Relaxed structures from a DFT study of the gas-phase ligand exchange MoF5 + SiH2Cl2 → MoClF4 + SiH2ClF

They can include metastable forms and fragments. Learned potentials proposed many of the starting structures.

The products' complex (2 Cl, 5 F, 2 H, 1 Mo and 1 Si atoms, doublet), relaxed in ωB97X-D3(BJ):
11
pbc="F F F"
Mo -1.374 0.41 -0.634
F -2.509 1.184 -1.822
F -1.146 -1.264 -1.283
F 0.088 -0.558 0.849
F -2.813 -0.2 0.378
F -1.087 1.706 0.596
Cl 2.329 -1.54 2.43
Si 1.736 -0.512 0.791
H 2.139 -1.225 -0.425
H 2.127 0.896 0.909
Cl 0.51 1.104 -1.788

The reactants' complex (2 Cl, 5 F, 2 H, 1 Mo and 1 Si atoms, doublet), relaxed in ωB97X-D3(BJ):
11
pbc="F F F"
Mo 1.264 0.84 -0.44
F 1.365 1.935 -1.944
F 1.045 -0.303 1.061
F 0.396 2.141 0.477
F 3 1.179 -0.007
F 1.436 -0.635 -1.483
Cl -3.502 -1.723 0.374
Si -1.583 -1.104 0.626
H -0.674 -2.234 0.414
H -1.474 -0.352 1.879
Cl -1.273 0.255 -0.957
